Relaxed structures from a DFT study of the CsCl-type RuAl(110) / 7 atomic planes of N-terminated rock-salt TiN(111) / CsCl-type RuAl(110) junction

They can include metastable forms and reference structures, such as a clean host or a free molecule. Learned potentials proposed many of the starting structures, and made any amorphous part.

The stack (Al60N40Ru60Ti30), relaxed in r2SCAN under constraints:
190
Lattice="5.1723 0 0 0 14.7302 0 0 0 41" pbc="T T F"
Ru 1.724 1.228 6.5
Al 4.31 1.228 6.5
Ru 0 3.683 6.5
Al 2.586 3.683 6.5
Al 0.862 6.138 6.5
Ru 3.448 6.138 6.5
Ru 1.724 8.593 6.5
Al 4.31 8.593 6.5
Ru 0 11.048 6.5
Al 2.586 11.048 6.5
Al 0.862 13.503 6.5
Ru 3.448 13.503 6.5
Ru 0 0 8.602
Al 2.586 0 8.602
Al 0.862 2.455 8.602
Ru 3.448 2.455 8.602
Ru 1.724 4.91 8.602
Al 4.31 4.91 8.602
Ru 0 7.365 8.602
Al 2.586 7.365 8.602
Al 0.862 9.82 8.602
Ru 3.448 9.82 8.602
Ru 1.724 12.275 8.602
Al 4.31 12.275 8.602
Ru 1.705 1.221 10.692
Al 4.29 1.226 10.708
Al 2.572 3.678 10.709
Ru 5.156 3.686 10.67
Al 0.876 6.138 10.702
Ru 3.462 6.134 10.691
Ru 1.729 8.605 10.687
Al 4.319 8.589 10.699
Ru 0.011 11.043 10.691
Al 2.598 11.046 10.692
Al 0.857 13.504 10.715
Ru 3.45 13.495 10.675
Al 0.794 2.522 12.725
Al 2.587 7.414 12.726
Al 4.334 12.289 12.744
Al 2.616 14.661 12.746
Ru 5.17 0.038 12.843
Ru 1.744 4.927 12.844
Al 4.332 4.873 12.761
Ru 0.017 7.366 12.841
Al 0.891 9.808 12.798
Ru 3.476 9.834 12.825
Ru 1.741 12.234 12.834
Ru 3.381 2.428 12.864
Ru 1.598 1.236 14.752
Ru 3.471 6.107 14.803
Al 4.389 8.64 14.779
Al 2.577 10.978 14.843
Al 0.921 13.502 14.775
Ru 5.111 3.679 14.878
Al 0.866 6.113 14.868
Ru 3.525 13.448 14.936
Al 4.177 1.242 14.988
Al 2.544 3.687 14.951
Ru 1.833 8.523 15.017
Ru 5.167 11.088 15.015
N 3.799 2.742 16.412
N 3.622 11.571 16.416
N 1.234 4.214 16.484
N 1.108 7.158 16.526
N 3.662 8.62 16.532
N 1.182 10.104 16.466
N 3.866 14.651 16.546
N 1.122 13.047 16.603
N 1.124 1.308 16.651
N 3.757 5.682 16.667
Ti 2.044 14.546 17.438
Ti 4.587 13.07 17.532
Ti 4.658 4.219 17.574
Ti 2.031 5.701 17.593
Ti 4.586 7.166 17.648
Ti 4.599 10.115 17.558
Ti 2.05 2.744 17.658
Ti 2.004 8.627 17.687
Ti 1.992 11.546 17.68
Ti 4.639 1.284 17.757
N 2.881 1.262 18.895
N 0.314 2.761 18.91
N 2.898 4.216 18.903
N 0.306 5.7 18.912
N 2.865 7.182 18.911
N 0.279 8.654 18.904
N 2.885 10.108 18.902
N 0.277 11.578 18.853
N 2.888 13.069 18.862
N 0.313 14.522 18.907
Ti 1.206 1.272 20.126
Ti 3.779 2.759 20.14
Ti 1.133 4.213 20.106
Ti 3.69 5.694 20.117
Ti 1.184 7.174 20.137
Ti 3.762 8.651 20.134
Ti 1.132 10.13 20.143
Ti 3.782 11.569 20.076
Ti 1.157 13.056 20.092
Ti 3.715 14.53 20.104
N 4.594 1.269 21.331
N 2.005 2.755 21.341
N 4.585 4.209 21.331
N 4.596 7.187 21.337
N 2.031 11.595 21.317
N 4.622 13.049 21.32
N 2.033 14.514 21.335
N 2.033 5.715 21.352
N 2.024 8.637 21.372
N 4.636 10.117 21.382
Ti 0.276 5.694 22.467
Ti 2.867 1.27 22.63
Ti 2.853 4.226 22.614
Ti 2.913 10.153 22.552
Ti 2.897 13.069 22.554
Ti 0.305 14.533 22.588
Ti 0.238 2.744 22.661
Ti 0.298 11.592 22.662
Ti 2.88 7.161 22.794
Ti 0.337 8.647 22.752
N 1.134 1.289 23.58
N 3.807 5.67 23.584
N 3.654 2.742 23.737
N 1.059 7.05 23.655
N 3.793 8.7 23.713
N 1.309 10.176 23.743
N 3.757 11.621 23.728
N 1.225 13.049 23.728
N 3.774 14.517 23.718
N 1.088 4.213 23.856
Ru 4.855 10.292 25.113
Ru 2.975 13.114 25.205
Al 2.332 3.146 25.306
Al 0.651 5.57 25.306
Ru 1.415 0.714 25.388
Al 4.038 0.717 25.413
Ru 4.934 3.158 25.357
Ru 1.389 7.981 25.384
Al 2.272 10.553 25.407
Al 0.405 12.873 25.435
Ru 3.245 5.585 25.465
Al 3.958 7.985 25.503
Ru 3.125 1.892 27.404
Ru 1.467 4.365 27.413
Ru 3.115 9.295 27.413
Ru 1.368 11.708 27.377
Al 3.956 11.719 27.39
Ru 4.841 14.161 27.398
Al 0.538 1.919 27.464
Al 4.053 4.307 27.505
Al 2.275 6.837 27.522
Ru 4.878 6.772 27.458
Al 0.521 9.267 27.466
Al 2.265 14.141 27.516
Al 3.983 0.664 29.536
Al 2.288 3.122 29.541
Al 3.997 8.037 29.54
Al 2.253 10.493 29.54
Ru 4.843 10.497 29.533
Al 0.542 12.944 29.537
Ru 3.129 12.924 29.54
Ru 1.396 0.67 29.552
Ru 4.873 3.115 29.567
Al 0.573 5.573 29.555
Ru 3.159 5.579 29.566
Ru 1.406 8.045 29.564
Al 0.548 1.894 31.64
Ru 3.135 1.894 31.64
Ru 1.411 4.349 31.64
Al 3.997 4.349 31.64
Al 2.273 6.804 31.64
Ru 4.859 6.804 31.64
Al 0.548 9.259 31.64
Ru 3.135 9.259 31.64
Ru 1.411 11.714 31.64
Al 3.997 11.714 31.64
Al 2.273 14.169 31.64
Ru 4.859 14.169 31.64
Ru 1.411 0.667 33.742
Al 3.997 0.667 33.742
Al 2.273 3.122 33.742
Ru 4.859 3.122 33.742
Al 0.548 5.577 33.742
Ru 3.135 5.577 33.742
Ru 1.411 8.032 33.742
Al 3.997 8.032 33.742
Al 2.273 10.487 33.742
Ru 4.859 10.487 33.742
Al 0.548 12.942 33.742
Ru 3.135 12.942 33.742

The stack (Al60N40Ru60Ti30), relaxed in r2SCAN under constraints:
190
Lattice="5.1723 0 0 0 14.7302 0 0 0 41" pbc="T T F"
Ru 1.724 1.228 6.5
Al 4.31 1.228 6.5
Ru 0 3.683 6.5
Al 2.586 3.683 6.5
Al 0.862 6.138 6.5
Ru 3.448 6.138 6.5
Ru 1.724 8.593 6.5
Al 4.31 8.593 6.5
Ru 0 11.048 6.5
Al 2.586 11.048 6.5
Al 0.862 13.503 6.5
Ru 3.448 13.503 6.5
Ru 0 0 8.602
Al 2.586 0 8.602
Al 0.862 2.455 8.602
Ru 3.448 2.455 8.602
Ru 1.724 4.91 8.602
Al 4.31 4.91 8.602
Ru 0 7.365 8.602
Al 2.586 7.365 8.602
Al 0.862 9.82 8.602
Ru 3.448 9.82 8.602
Ru 1.724 12.275 8.602
Al 4.31 12.275 8.602
Ru 1.74 1.218 10.71
Al 4.329 1.223 10.702
Ru 0.004 3.67 10.68
Al 2.585 3.678 10.704
Al 0.84 6.139 10.687
Ru 3.425 6.135 10.677
Ru 1.708 8.598 10.678
Al 4.294 8.592 10.698
Ru 0.014 11.043 10.69
Al 2.599 11.05 10.702
Al 0.868 13.501 10.702
Ru 3.455 13.52 10.701
Al 4.308 4.881 12.726
Al 2.53 7.406 12.742
Al 4.318 12.299 12.725
Al 0.892 2.449 12.779
Ru 3.468 2.423 12.834
Ru 1.706 4.94 12.788
Ru 5.119 7.352 12.822
Al 0.867 9.796 12.785
Ru 3.452 9.822 12.833
Ru 1.741 12.283 12.835
Al 2.628 14.726 12.849
Ru 0.042 0.005 12.86
Al 4.312 1.158 14.825
Al 2.63 3.732 14.753
Ru 3.34 6.136 14.784
Al 2.537 10.994 14.816
Al 1.007 13.567 14.798
Ru 0.027 3.738 14.869
Al 0.761 6.145 14.924
Ru 1.647 8.552 14.899
Al 4.249 8.569 14.921
Ru 5.164 11 14.867
Ru 3.608 13.322 15.032
Ru 1.727 1.42 15.128
N 0.328 7.472 16.398
N 2.814 0.075 16.506
N 0.095 1.523 16.494
N 2.784 3.006 16.539
N 2.934 8.942 16.512
N 2.814 11.897 16.518
N 0.179 13.369 16.499
N 0.337 4.638 16.611
N 2.782 6.009 16.665
N 0.278 10.389 16.662
Ti 1.068 3.044 17.505
Ti 3.705 4.531 17.52
Ti 1.099 0.102 17.577
Ti 3.748 7.457 17.605
Ti 1.176 8.939 17.608
Ti 3.716 10.41 17.615
Ti 1.104 11.893 17.625
Ti 3.658 1.544 17.664
Ti 3.673 13.354 17.687
Ti 1.151 5.986 17.781
N 4.534 0.093 18.904
N 1.942 1.58 18.867
N 4.551 3.06 18.883
N 1.986 4.506 18.923
N 4.56 5.983 18.917
N 2.012 7.483 18.925
N 4.586 8.936 18.906
N 1.99 10.419 18.909
N 4.546 11.894 18.904
N 1.941 13.364 18.902
Ti 2.803 0.096 20.129
Ti 0.217 1.554 20.092
Ti 2.834 3.061 20.095
Ti 0.279 7.477 20.124
Ti 2.836 8.932 20.129
Ti 0.245 10.433 20.126
Ti 2.838 11.87 20.127
Ti 0.246 13.371 20.123
Ti 0.249 4.512 20.159
Ti 2.865 6.019 20.161
N 1.071 0.09 21.328
N 3.695 1.59 21.336
N 1.097 3.067 21.33
N 3.721 7.48 21.348
N 3.71 10.41 21.349
N 1.093 11.884 21.343
N 3.669 13.367 21.346
N 3.704 4.513 21.37
N 1.141 5.994 21.386
N 1.142 8.94 21.35
Ti 1.932 1.587 22.471
Ti 4.508 0.116 22.647
Ti 4.597 6.03 22.589
Ti 4.582 8.95 22.566
Ti 1.979 10.41 22.628
Ti 4.539 11.893 22.638
Ti 1.907 13.364 22.645
Ti 4.55 3.043 22.735
Ti 2.015 4.529 22.748
Ti 1.984 7.471 22.676
N 0.301 1.563 23.587
N 2.746 2.935 23.642
N 2.805 11.914 23.591
N 0.299 4.568 23.714
N 0.268 7.498 23.747
N 0.269 10.406 23.735
N 0.149 13.361 23.741
N 2.988 6.05 23.759
N 2.904 8.935 23.754
N 2.756 0.101 23.855
Ru 1.357 6.156 25.126
Ru 4.648 8.982 25.221
Al 2.322 1.43 25.327
Al 4.006 13.736 25.33
Ru 3.056 3.838 25.383
Al 3.944 6.417 25.427
Al 0.546 11.31 25.437
Ru 3.091 11.306 25.387
Ru 1.436 13.753 25.354
Ru 4.916 1.439 25.469
Al 0.453 3.843 25.499
Al 2.077 8.738 25.454
Ru 3.137 0.224 27.43
Ru 4.787 5.152 27.419
Al 0.456 7.579 27.403
Ru 3.041 7.57 27.392
Ru 1.342 10.022 27.417
Ru 4.803 12.484 27.42
Al 0.553 0.169 27.511
Ru 1.377 2.635 27.464
Al 3.947 2.694 27.527
Al 2.192 5.126 27.474
Al 3.938 10.006 27.528
Al 2.215 12.51 27.468
Al 0.498 3.897 29.549
Ru 1.343 6.357 29.543
Al 0.484 11.255 29.55
Al 2.243 1.436 29.565
Ru 4.83 1.44 29.575
Ru 3.079 3.905 29.572
Al 3.927 6.351 29.551
Al 2.215 8.804 29.551
Ru 4.801 8.785 29.551
Ru 3.069 11.263 29.562
Ru 1.375 13.707 29.575
Al 3.961 13.713 29.554
Al 0.497 0.21 31.65
Ru 3.083 0.21 31.65
Ru 1.359 2.665 31.65
Al 3.945 2.665 31.65
Al 2.221 5.12 31.65
Ru 4.807 5.12 31.65
Al 0.497 7.575 31.65
Ru 3.083 7.575 31.65
Ru 1.359 10.03 31.65
Al 3.945 10.03 31.65
Al 2.221 12.485 31.65
Ru 4.807 12.485 31.65
Al 2.221 1.438 33.752
Ru 4.807 1.438 33.752
Al 0.497 3.893 33.752
Ru 3.083 3.893 33.752
Ru 1.359 6.348 33.752
Al 3.945 6.348 33.752
Al 2.221 8.803 33.752
Ru 4.807 8.803 33.752
Al 0.497 11.258 33.752
Ru 3.083 11.258 33.752
Ru 1.359 13.713 33.752
Al 3.945 13.713 33.752

The stack (Al60N40Ru60Ti30), relaxed in r2SCAN under constraints:
190
Lattice="5.1723 0 0 0 14.7302 0 0 0 41" pbc="T T F"
Ru 1.724 1.228 6.5
Al 4.31 1.228 6.5
Ru 0 3.683 6.5
Al 2.586 3.683 6.5
Al 0.862 6.138 6.5
Ru 3.448 6.138 6.5
Ru 1.724 8.593 6.5
Al 4.31 8.593 6.5
Ru 0 11.048 6.5
Al 2.586 11.048 6.5
Al 0.862 13.503 6.5
Ru 3.448 13.503 6.5
Ru 0 0 8.602
Al 2.586 0 8.602
Al 0.862 2.455 8.602
Ru 3.448 2.455 8.602
Ru 1.724 4.91 8.602
Al 4.31 4.91 8.602
Ru 0 7.365 8.602
Al 2.586 7.365 8.602
Al 0.862 9.82 8.602
Ru 3.448 9.82 8.602
Ru 1.724 12.275 8.602
Al 4.31 12.275 8.602
Ru 1.723 1.236 10.684
Al 4.315 1.221 10.69
Ru 0.024 3.676 10.685
Al 2.611 3.678 10.679
Al 0.866 6.149 10.717
Ru 3.459 6.143 10.701
Ru 1.734 8.587 10.731
Al 4.317 8.584 10.715
Al 2.548 11.064 10.686
Ru 5.131 11.058 10.655
Al 0.873 13.499 10.704
Ru 3.456 13.503 10.692
Al 2.561 0.041 12.733
Al 4.37 4.89 12.723
Al 0.773 9.915 12.656
Al 0.879 2.427 12.791
Ru 3.461 2.451 12.805
Ru 1.774 4.869 12.81
Al 2.638 7.302 12.832
Al 4.328 12.237 12.759
Ru 5.17 14.72 12.835
Ru 3.379 9.818 12.854
Ru 1.737 12.279 12.861
Ru 0.043 7.407 12.979
Al 4.325 1.231 14.78
Al 2.584 3.591 14.8
Al 0.99 5.974 14.808
Ru 3.455 13.479 14.788
Al 1.284 8.689 14.866
Ru 5.108 11.013 14.874
Al 0.841 13.49 14.886
Ru 1.778 1.171 15.038
Ru 0.009 3.616 14.999
Ru 3.646 5.975 14.993
Ru 3.841 8.568 15.036
Al 2.52 11.116 15.011
N 3.512 4.265 16.389
N 3.577 10.171 16.424
N 3.511 1.285 16.526
N 1.023 2.745 16.532
N 1.063 11.637 16.544
N 0.977 14.547 16.545
N 3.504 7.259 16.575
N 0.964 5.778 16.663
N 0.998 8.658 16.705
N 3.59 13.059 16.689
Ti 4.419 2.774 17.591
Ti 1.873 13.083 17.645
Ti 4.432 14.556 17.612
Ti 1.845 1.287 17.707
Ti 1.791 4.229 17.656
Ti 4.412 5.748 17.659
Ti 1.816 7.194 17.716
Ti 4.454 8.681 17.688
Ti 1.848 10.157 17.743
Ti 4.478 11.617 17.662
N 0.103 1.319 18.906
N 2.711 2.791 18.909
N 0.101 4.25 18.89
N 2.705 5.716 18.931
N 0.139 10.152 18.945
N 2.742 11.616 18.95
N 0.144 13.088 18.943
N 2.712 14.568 18.936
N 0.099 7.198 18.953
N 2.723 8.685 18.968
Ti 3.589 1.303 20.137
Ti 0.98 2.793 20.141
Ti 3.585 4.237 20.117
Ti 0.992 14.567 20.136
Ti 1.001 5.718 20.153
Ti 3.561 7.197 20.162
Ti 0.964 8.666 20.161
Ti 3.634 10.165 20.171
Ti 1.026 11.615 20.196
Ti 3.55 13.107 20.174
N 1.862 1.303 21.358
N 4.445 2.77 21.363
N 1.83 4.25 21.363
N 4.407 5.727 21.371
N 1.817 7.176 21.369
N 4.449 8.687 21.398
N 1.848 10.17 21.38
N 4.451 11.622 21.416
N 1.88 13.099 21.421
N 4.448 14.577 21.363
Ti 2.681 8.68 22.513
Ti 0.138 1.322 22.6
Ti 2.703 2.786 22.633
Ti 0.166 13.129 22.593
Ti 0.095 4.255 22.652
Ti 2.641 5.721 22.689
Ti 0.083 7.207 22.675
Ti 2.719 14.577 22.693
Ti 0.116 10.137 22.818
Ti 2.752 11.63 22.805
N 3.543 4.27 23.613
N 1.056 8.65 23.627
N 3.476 10.031 23.696
N 3.636 1.305 23.771
N 1.006 2.77 23.755
N 0.886 5.716 23.769
N 1.033 11.678 23.755
N 3.725 13.159 23.78
N 1.004 14.611 23.767
N 3.497 7.188 23.892
Ru 2.086 13.254 25.145
Ru 0.206 1.358 25.244
Ru 3.819 3.682 25.416
Ru 2.163 6.126 25.391
Al 4.732 6.113 25.353
Al 3.045 8.536 25.355
Ru 3.79 10.944 25.429
Al 4.675 13.521 25.449
Al 2.805 1.113 25.473
Al 1.271 3.688 25.457
Ru 0.469 8.551 25.496
Al 1.185 10.951 25.543
Ru 2.07 2.398 27.439
Ru 0.357 4.86 27.445
Al 1.185 14.688 27.43
Ru 3.77 14.678 27.414
Al 2.941 4.886 27.499
Al 1.278 7.278 27.542
Ru 3.863 7.331 27.457
Ru 2.106 9.742 27.499
Al 2.919 12.237 27.504
Ru 0.342 12.262 27.451
Al 4.666 2.383 27.554
Al 4.678 9.8 27.564
Ru 0.357 1.163 29.579
Al 2.943 1.182 29.576
Al 1.211 3.632 29.575
Ru 3.796 3.639 29.591
Ru 2.102 6.084 29.604
Al 4.688 6.089 29.582
Ru 0.387 8.546 29.606
Al 2.972 8.542 29.595
Al 1.225 11.006 29.579
Ru 3.806 11.014 29.603
Ru 2.071 13.466 29.572
Al 4.653 13.461 29.579
Ru 2.087 2.408 31.679
Al 4.673 2.408 31.679
Ru 0.363 4.863 31.679
Al 2.949 4.863 31.679
Al 1.225 7.318 31.679
Ru 3.811 7.318 31.679
Ru 2.087 9.773 31.679
Al 4.673 9.773 31.679
Ru 0.363 12.228 31.679
Al 2.949 12.228 31.679
Al 1.225 14.683 31.679
Ru 3.811 14.683 31.679
Ru 0.363 1.18 33.781
Al 2.949 1.18 33.781
Al 1.225 3.635 33.781
Ru 3.811 3.635 33.781
Ru 2.087 6.09 33.781
Al 4.673 6.09 33.781
Ru 0.363 8.545 33.781
Al 2.949 8.545 33.781
Al 1.225 11 33.781
Ru 3.811 11 33.781
Ru 2.087 13.455 33.781
Al 4.673 13.455 33.781

The stack (Al59N40Ru59Ti30), relaxed in r2SCAN under constraints:
188
Lattice="5.1723 0 0 0 14.7302 0 0 0 41" pbc="T T F"
Ru 1.724 1.228 6.5
Al 4.31 1.228 6.5
Ru 0 3.683 6.5
Al 2.586 3.683 6.5
Al 0.862 6.138 6.5
Ru 3.448 6.138 6.5
Ru 1.724 8.593 6.5
Al 4.31 8.593 6.5
Ru 0 11.048 6.5
Al 2.586 11.048 6.5
Al 0.862 13.503 6.5
Ru 3.448 13.503 6.5
Ru 0 0 8.602
Al 2.586 0 8.602
Al 0.862 2.455 8.602
Ru 3.448 2.455 8.602
Ru 1.724 4.91 8.602
Al 4.31 4.91 8.602
Ru 0 7.365 8.602
Al 2.586 7.365 8.602
Al 0.862 9.82 8.602
Ru 3.448 9.82 8.602
Ru 1.724 12.275 8.602
Al 4.31 12.275 8.602
Ru 1.709 1.234 10.677
Al 4.295 1.228 10.703
Ru 0.015 3.678 10.692
Al 2.6 3.686 10.707
Al 0.87 6.134 10.704
Ru 3.455 6.155 10.702
Ru 1.739 8.582 10.707
Al 4.329 8.587 10.7
Ru 0.004 11.035 10.677
Al 2.585 11.044 10.702
Al 0.838 13.506 10.688
Ru 3.424 13.501 10.678
Al 2.53 0.044 12.741
Al 4.318 4.937 12.726
Al 4.309 12.243 12.721
Al 0.871 2.429 12.783
Ru 3.456 2.461 12.842
Ru 1.743 4.918 12.847
Al 2.626 7.361 12.848
Al 0.89 9.814 12.772
Ru 3.467 9.785 12.826
Ru 1.705 12.309 12.788
Ru 5.117 14.714 12.831
Ru 0.042 7.369 12.862
Al 2.626 11.09 14.738
Al 2.543 3.631 14.838
Al 1 6.205 14.809
Al 4.316 8.531 14.826
Ru 3.335 13.496 14.785
Ru 1.648 1.193 14.894
Al 4.251 1.206 14.932
Ru 5.168 3.639 14.86
Ru 0.024 11.091 14.858
Al 0.755 13.51 14.943
Ru 3.603 5.971 15.037
Ru 1.733 8.775 15.124
N 0.316 0.145 16.396
N 2.925 1.619 16.515
N 2.806 4.564 16.53
N 0.179 6.024 16.515
N 2.811 7.448 16.515
N 0.095 8.906 16.49
N 2.783 10.381 16.529
N 0.343 12.036 16.581
N 0.264 3.063 16.671
N 2.762 13.418 16.659
Ti 3.694 11.926 17.447
Ti 1.061 10.435 17.466
Ti 3.729 0.128 17.607
Ti 1.164 1.614 17.599
Ti 1.11 4.545 17.646
Ti 1.097 7.487 17.598
Ti 3.707 3.076 17.653
Ti 3.681 6.009 17.682
Ti 3.653 8.922 17.688
Ti 1.127 13.391 17.783
N 1.997 0.149 18.922
N 4.581 1.601 18.918
N 1.982 3.086 18.922
N 4.55 4.562 18.926
N 1.954 6.026 18.929
N 4.535 7.484 18.914
N 1.93 8.964 18.856
N 4.542 10.447 18.863
N 1.972 11.895 18.896
N 4.536 13.375 18.886
Ti 0.259 0.134 20.144
Ti 2.81 1.6 20.118
Ti 0.264 3.096 20.141
Ti 2.824 7.498 20.144
Ti 0.256 8.94 20.106
Ti 2.79 10.439 20.07
Ti 0.203 11.889 20.095
Ti 2.885 13.399 20.13
Ti 2.847 4.544 20.17
Ti 0.212 6.048 20.155
N 3.711 3.092 21.341
N 3.674 8.958 21.342
N 1.095 10.437 21.306
N 3.682 11.906 21.318
N 1.089 13.391 21.325
N 3.684 0.119 21.355
N 1.124 1.609 21.356
N 1.104 4.555 21.376
N 3.711 6.033 21.401
N 1.095 7.51 21.359
Ti 4.548 1.605 22.558
Ti 1.997 6.052 22.597
Ti 1.932 8.983 22.581
Ti 4.532 10.453 22.575
Ti 1.945 11.925 22.566
Ti 1.957 0.128 22.668
Ti 1.961 3.081 22.688
Ti 4.501 7.484 22.731
Ti 4.523 13.382 22.661
Ti 4.619 4.591 22.776
N 2.881 1.63 23.605
N 0.238 11.896 23.561
N 0.234 3.054 23.708
N 2.859 4.57 23.655
N 0.256 8.981 23.734
N 2.84 10.46 23.688
N 0.245 0.089 23.778
N 0.312 6.07 23.755
N 2.751 7.526 23.81
N 2.769 13.32 23.769
Ru 2.004 9.203 25.19
Ru 4.864 2.018 25.298
Al 1.377 6.676 25.251
Al 2.974 11.647 25.261
Al 1.304 14.03 25.329
Ru 3.958 14.148 25.311
Ru 2.227 1.695 25.434
Al 2.895 4.2 25.446
Al 4.602 9.016 25.428
Ru 0.365 11.632 25.479
Ru 0.424 7.825 27.34
Ru 3.844 10.368 27.328
Ru 0.419 0.61 27.387
Ru 3.839 2.966 27.385
Al 1.224 3.067 27.414
Al 4.716 5.435 27.437
Ru 2.146 5.474 27.354
Al 2.991 7.926 27.382
Ru 2.12 12.815 27.354
Al 3.01 0.488 27.485
Al 1.279 10.284 27.465
Al 4.684 12.905 27.454
Ru 2.134 1.784 29.508
Al 4.724 1.775 29.537
Ru 0.394 4.228 29.502
Al 2.986 4.243 29.542
Al 1.258 6.679 29.535
Ru 3.849 6.694 29.497
Ru 2.141 9.128 29.52
Al 4.718 9.133 29.478
Ru 0.404 11.587 29.499
Al 2.992 11.591 29.497
Al 1.285 14.038 29.523
Ru 3.869 14.053 29.535
Ru 0.408 0.546 31.606
Al 2.994 0.546 31.606
Al 1.27 3.001 31.606
Ru 3.856 3.001 31.606
Ru 2.132 5.456 31.606
Al 4.718 5.456 31.606
Ru 0.408 7.911 31.606
Al 2.994 7.911 31.606
Al 1.27 10.366 31.606
Ru 3.856 10.366 31.606
Ru 2.132 12.821 31.606
Al 4.718 12.821 31.606
Ru 2.132 1.774 33.708
Al 4.718 1.774 33.708
Ru 0.408 4.229 33.708
Al 2.994 4.229 33.708
Al 1.27 6.684 33.708
Ru 3.856 6.684 33.708
Ru 2.132 9.139 33.708
Al 4.718 9.139 33.708
Ru 0.408 11.594 33.708
Al 2.994 11.594 33.708
Al 1.27 14.049 33.708
Ru 3.856 14.049 33.708

One of the parted halves (Al30N40Ru30Ti30), relaxed in r2SCAN with the first 24 atoms held:
130
Lattice="5.1723 0 0 0 14.7302 0 0 0 41" pbc="T T F"
Ru 1.724 1.228 6.5
Al 4.31 1.228 6.5
Ru 0 3.683 6.5
Al 2.586 3.683 6.5
Al 0.862 6.138 6.5
Ru 3.448 6.138 6.5
Ru 1.724 8.593 6.5
Al 4.31 8.593 6.5
Ru 0 11.048 6.5
Al 2.586 11.048 6.5
Al 0.862 13.503 6.5
Ru 3.448 13.503 6.5
Ru 0 0 8.602
Al 2.586 0 8.602
Al 0.862 2.455 8.602
Ru 3.448 2.455 8.602
Ru 1.724 4.91 8.602
Al 4.31 4.91 8.602
Ru 0 7.365 8.602
Al 2.586 7.365 8.602
Al 0.862 9.82 8.602
Ru 3.448 9.82 8.602
Ru 1.724 12.275 8.602
Al 4.31 12.275 8.602
Ru 1.709 1.222 10.695
Al 4.295 1.225 10.709
Al 2.574 3.678 10.71
Ru 5.159 3.684 10.672
Al 0.876 6.138 10.7
Ru 3.462 6.134 10.691
Ru 1.729 8.605 10.684
Al 4.319 8.589 10.696
Ru 0.011 11.047 10.689
Al 2.596 11.048 10.691
Al 0.856 13.507 10.718
Ru 3.447 13.498 10.678
Al 0.798 2.521 12.734
Al 2.585 7.414 12.724
Al 4.338 12.294 12.74
Ru 1.744 4.929 12.846
Al 4.334 4.868 12.76
Ru 0.016 7.362 12.836
Al 0.887 9.808 12.784
Ru 3.471 9.835 12.817
Ru 1.742 12.239 12.839
Al 2.615 14.666 12.758
Ru 5.171 0.04 12.852
Ru 3.387 2.427 12.861
Ru 1.59 1.25 14.772
Ru 3.479 6.107 14.797
Al 4.374 8.63 14.769
Al 2.577 10.979 14.84
Al 0.921 13.497 14.79
Al 2.547 3.686 14.94
Ru 5.113 3.689 14.886
Al 0.874 6.115 14.871
Ru 3.539 13.43 14.95
Al 4.169 1.243 14.991
Ru 1.815 8.539 15.001
Ru 5.163 11.062 14.996
N 3.799 2.752 16.42
N 1.18 10.123 16.447
N 3.628 11.604 16.404
N 1.227 4.227 16.489
N 1.106 7.171 16.518
N 3.654 8.632 16.524
N 1.115 13.089 16.624
N 3.833 14.662 16.556
N 1.122 1.308 16.66
N 3.744 5.689 16.662
Ti 4.575 13.099 17.55
Ti 2.023 14.558 17.545
Ti 2.058 2.758 17.63
Ti 4.65 4.23 17.602
Ti 2.026 5.71 17.619
Ti 4.585 7.177 17.609
Ti 4.586 10.134 17.576
Ti 1.998 8.644 17.672
Ti 1.983 11.566 17.656
Ti 4.641 1.296 17.752
N 2.88 1.292 18.929
N 0.317 2.779 18.936
N 2.897 4.231 18.915
N 0.297 5.712 18.915
N 2.858 7.188 18.914
N 0.263 8.667 18.895
N 2.861 10.133 18.892
N 0.27 11.599 18.872
N 2.883 13.083 18.885
N 0.303 14.541 18.924
Ti 1.149 4.243 20.136
Ti 3.731 8.668 20.106
Ti 3.744 11.59 20.106
Ti 1.14 13.074 20.107
Ti 1.179 1.303 20.174
Ti 3.753 2.778 20.172
Ti 3.722 5.728 20.151
Ti 1.129 7.183 20.157
Ti 1.151 10.134 20.16
Ti 3.731 14.54 20.158
N 4.607 1.29 21.285
N 2.026 2.769 21.289
N 4.605 4.245 21.287
N 2.018 5.72 21.282
N 4.603 7.181 21.277
N 2.001 8.661 21.268
N 4.601 10.133 21.262
N 2.005 11.6 21.257
N 4.594 13.075 21.266
N 2.018 14.543 21.278
Ti 2.86 1.29 22.834
Ti 0.273 2.765 22.833
Ti 2.859 4.24 22.827
Ti 0.268 5.713 22.822
Ti 2.853 7.185 22.816
Ti 0.267 8.659 22.808
Ti 2.849 10.132 22.8
Ti 0.263 11.605 22.798
Ti 2.852 13.076 22.8
Ti 0.269 14.547 22.812
N 1.143 1.287 23.598
N 3.733 2.766 23.605
N 1.146 4.242 23.599
N 3.729 5.716 23.598
N 1.141 7.189 23.591
N 3.725 8.662 23.578
N 1.14 10.134 23.58
N 3.724 11.603 23.574
N 1.141 13.072 23.578
N 3.729 14.541 23.592
